Relaxed structures: I4/mmm SnF4(001) on I-42d AgInTe2(001)

5 cells of SnF4(001) on 2 of AgInTe2(001), with [2-10] along [110]; the film is strained by +1.1% and +1.1% in the plane and +0.0% along its normal. The learned potential PET-MAD placed the film on the substrate, for up to three pairs of terminations. DFT then relaxed up to 6 Å on each side of the interface, with the rest of the substrate held and the rest of the film rigid, and the same atoms of each slab alone.

The interface (14 Ag, 100 F, 14 In, 25 Sn and 28 Te atoms), relaxed in r2SCAN+rVV10:
181
Lattice="6.4964 6.4964 0 -6.4964 6.4964 0 0 0 57.6" pbc="T T F"
Te -1.902 5.431 7.215
Te 4.595 5.431 7.215
Ag -2.347 3.596 9.079
Ag -2.347 10.092 9.079
In -0.509 6.089 9.376
In 5.988 6.089 9.376
Te 1.646 4.731 10.52
Te 1.646 11.228 10.52
Te -1.735 8.142 10.838
Te 4.761 8.142 10.838
In 0.046 3.262 12.308
Ag -3.434 6.338 12.277
Ag 3.062 6.338 12.277
In 0.046 9.759 12.308
Te -1.624 4.9 13.873
Te 4.872 4.9 13.873
Te -4.872 8.093 13.873
Te 1.624 8.093 13.873
Ag 0 0 15.459
In -3.248 3.248 15.459
In 3.248 3.248 15.459
Ag 0 6.496 15.459
Te -1.596 1.624 17.045
Te 1.596 4.872 17.045
Te -1.596 8.12 17.045
Te 1.596 11.369 17.045
Ag 0 3.248 18.632
In -3.248 6.496 18.632
In 3.248 6.496 18.632
Ag 0 9.745 18.632
Te 1.624 1.652 20.218
Te -1.624 4.845 20.218
Te 1.624 8.148 20.218
Te -1.624 11.341 20.218
In 0 0 21.804
Ag -3.248 3.248 21.804
Ag 3.248 3.248 21.804
In 0 6.496 21.804
Te -4.845 4.872 23.39
Te 1.652 4.872 23.39
Te -1.652 8.12 23.39
Te 4.845 8.12 23.39
In -0.053 3.31 24.92
Ag -3.035 6.306 25.032
In -0.097 9.822 25.033
Ag 3.432 6.315 25.161
Te -5.123 7.807 26.186
Te 2.018 8.561 26.534
Te -1.032 5.272 26.646
Te -1.881 10.927 26.916
In -3.478 4.465 27.584
Ag 2.001 6.147 27.825
Ag 0.205 12.335 27.952
In -3.897 8.809 28.475
Te -4.146 6.186 29.646
Te 1.387 4.356 29.7
F -0.074 1.323 31.239
F -2.479 9.046 31.214
F -1.338 5.261 31.257
F 2.685 6.797 31.279
F 1.29 10.244 31.289
F 1.965 1.972 32.99
F 3.268 4.59 32.991
F -5.815 5.873 33.028
Sn 0.013 1.331 33.123
F -0.638 3.283 33.073
F -3.24 4.569 33.083
Sn -1.286 5.232 33.139
F 0.664 5.893 33.05
Sn 2.618 6.54 33.144
F -1.94 7.178 33.112
Sn -2.586 9.133 33.105
F -0.65 9.802 33.126
F 4.582 7.161 33.162
F 1.954 8.482 33.241
Sn 1.309 10.416 33.169
F 0.07 1.333 35.007
F -1.275 5.222 35.023
F 2.604 6.463 35.03
F -2.635 9.149 34.991
F -2.575 2.63 35.056
F 1.306 3.926 35.052
F 5.216 5.23 35.055
F -3.877 6.532 35.054
F 0.001 7.831 35.056
F 1.305 10.48 35.053
F 1.963 1.981 36.948
Sn -2.584 2.631 36.948
F -0.636 3.281 36.948
Sn 1.314 3.93 36.948
F -3.234 4.58 36.948
F 3.262 4.58 36.948
Sn 5.212 5.229 36.948
F -5.833 5.88 36.948
F 0.664 5.879 36.948
Sn -3.883 6.528 36.948
F -1.935 7.179 36.948
F 4.561 7.178 36.948
Sn 0.015 7.828 36.948
F 1.963 8.478 36.948
F -0.636 9.777 36.948
F -2.586 2.632 38.845
F 1.312 3.931 38.845
F 5.21 5.23 38.845
F -3.885 6.53 38.845
F 0.013 7.829 38.845
F 0.014 1.332 38.854
F -1.285 5.23 38.854
F 2.613 6.529 38.854
F -2.584 9.128 38.854
F 1.313 10.427 38.854
Sn 0.015 1.331 40.751
F 1.963 1.982 40.751
F -0.636 3.28 40.751
F -3.234 4.58 40.751
F 3.262 4.58 40.751
Sn -1.284 5.229 40.751
F -5.833 5.879 40.751
F 0.664 5.88 40.751
Sn 2.613 6.528 40.751
F -1.935 7.178 40.751
F 4.561 7.179 40.751
F 1.963 8.478 40.751
Sn -2.584 9.127 40.751
F -0.636 9.777 40.751
Sn 1.314 10.426 40.751
F 0.013 1.333 42.648
F -1.287 5.23 42.648
F 2.611 6.53 42.648
F -2.586 9.128 42.648
F 1.312 10.428 42.648
F -2.584 2.631 42.657
F 1.313 3.93 42.657
F 5.211 5.23 42.657
F -3.884 6.529 42.657
F 0.014 7.828 42.657
F 1.963 1.981 44.554
Sn -2.584 2.631 44.554
F -0.636 3.281 44.554
Sn 1.314 3.93 44.554
F -3.234 4.58 44.554
F 3.262 4.58 44.554
Sn 5.212 5.229 44.554
F -5.833 5.88 44.554
F 0.664 5.879 44.554
Sn -3.883 6.528 44.554
F -1.935 7.179 44.554
F 4.561 7.178 44.554
Sn 0.015 7.828 44.554
F 1.963 8.478 44.554
F -0.636 9.777 44.554
F -2.583 2.628 46.443
F 1.315 3.927 46.443
F 5.213 5.226 46.443
F -3.882 6.526 46.443
F 0.016 7.825 46.443
F 0.016 1.33 46.585
F -1.283 5.228 46.585
F 2.615 6.527 46.585
F -2.582 9.126 46.585
F 1.316 10.425 46.585
Sn 0.011 1.33 48.471
F 1.96 1.981 48.484
F -0.637 3.279 48.484
F -3.237 4.579 48.484
F 3.261 4.579 48.484
Sn -1.288 5.228 48.471
F -5.834 5.878 48.484
F 0.661 5.878 48.484
Sn 2.61 6.527 48.471
F -1.936 7.177 48.484
F 4.559 7.178 48.484
F 1.962 8.476 48.484
Sn -2.587 9.126 48.471
F -0.638 9.776 48.484
Sn 1.311 10.425 48.471
F 0.015 1.325 50.347
F -1.284 5.223 50.347
F 2.614 6.522 50.347
F -2.584 9.121 50.347
F 1.314 10.42 50.347

The strained slab of I4/mmm SnF4(001) alone (100 F and 25 Sn atoms), relaxed in r2SCAN+rVV10:
125
Lattice="6.4964 6.4964 0 -6.4964 6.4964 0 0 0 33.6" pbc="T T F"
F 0.029 1.336 7.251
F -1.271 5.233 7.251
F 2.627 6.533 7.251
F -2.57 9.13 7.25
F 1.328 10.43 7.252
Sn 0.03 1.335 9.12
F 1.979 1.983 9.103
F -0.618 3.284 9.104
F -3.218 4.582 9.103
F 3.28 4.583 9.102
Sn -1.269 5.232 9.121
F -5.815 5.883 9.104
F 0.68 5.881 9.104
Sn 2.628 6.532 9.121
F -1.918 7.182 9.102
F 4.577 7.181 9.102
F 1.981 8.481 9.103
Sn -2.569 9.13 9.12
F -0.62 9.779 9.103
Sn 1.329 10.429 9.121
F 0.03 1.337 11.007
F -1.269 5.234 11.007
F 2.628 6.534 11.007
F -2.568 9.132 11.007
F 1.33 10.432 11.008
F -2.565 2.638 11.109
F 1.331 3.937 11.109
F 5.23 5.237 11.109
F -3.865 6.536 11.109
F 0.032 7.835 11.109
F 1.981 1.988 12.996
Sn -2.566 2.637 12.996
F -0.618 3.288 12.996
Sn 1.332 3.936 12.996
F -3.216 4.586 12.996
F 3.28 4.587 12.996
Sn 5.23 5.236 12.996
F -5.815 5.886 12.996
F 0.682 5.886 12.996
Sn -3.865 6.535 12.996
F -1.917 7.185 12.996
F 4.579 7.185 12.996
Sn 0.033 7.834 12.996
F 1.981 8.485 12.996
F -0.618 9.783 12.996
F 0.032 1.339 14.902
F -2.568 2.638 14.893
F 1.33 3.938 14.893
F -1.267 5.236 14.902
F 5.228 5.237 14.893
F -3.867 6.536 14.893
F 2.631 6.536 14.902
F 0.031 7.835 14.893
F -2.566 9.134 14.902
F 1.331 10.433 14.902
Sn 0.033 1.338 16.799
F 1.981 1.988 16.799
F -0.618 3.287 16.799
F -3.216 4.587 16.799
F 3.28 4.586 16.799
Sn -1.266 5.236 16.799
F -5.815 5.886 16.799
F 0.682 5.886 16.799
Sn 2.632 6.535 16.799
F -1.917 7.185 16.799
F 4.58 7.185 16.799
F 1.981 8.484 16.799
Sn -2.566 9.133 16.799
F -0.618 9.784 16.799
Sn 1.332 10.433 16.799
F 0.031 1.339 18.696
F -2.566 2.638 18.705
F 1.331 3.937 18.705
F -1.268 5.237 18.696
F 5.229 5.236 18.705
F -3.866 6.536 18.705
F 2.629 6.536 18.696
F 0.032 7.835 18.705
F -2.568 9.135 18.696
F 1.33 10.434 18.696
F 1.981 1.988 20.602
Sn -2.566 2.637 20.602
F -0.618 3.288 20.602
Sn 1.332 3.936 20.602
F -3.216 4.586 20.602
F 3.28 4.587 20.602
Sn 5.23 5.236 20.602
F -5.815 5.886 20.602
F 0.682 5.886 20.602
Sn -3.865 6.535 20.602
F -1.917 7.185 20.602
F 4.579 7.185 20.602
Sn 0.033 7.834 20.602
F 1.981 8.485 20.602
F -0.618 9.783 20.602
F -2.565 2.635 22.491
F 1.333 3.934 22.491
F 5.231 5.233 22.491
F -3.864 6.532 22.491
F 0.034 7.832 22.491
F 0.035 1.337 22.633
F -1.265 5.235 22.633
F 2.633 6.534 22.633
F -2.564 9.133 22.633
F 1.334 10.432 22.633
Sn 0.029 1.337 24.52
F 1.978 1.987 24.532
F -0.619 3.286 24.532
F -3.219 4.586 24.532
F 3.279 4.585 24.532
Sn -1.27 5.235 24.52
F -5.816 5.884 24.532
F 0.679 5.885 24.532
Sn 2.628 6.534 24.52
F -1.918 7.184 24.532
F 4.577 7.184 24.532
F 1.98 8.483 24.532
Sn -2.569 9.133 24.52
F -0.62 9.783 24.532
Sn 1.329 10.432 24.52
F 0.033 1.331 26.395
F -1.266 5.229 26.395
F 2.632 6.529 26.395
F -2.565 9.127 26.395
F 1.332 10.427 26.395
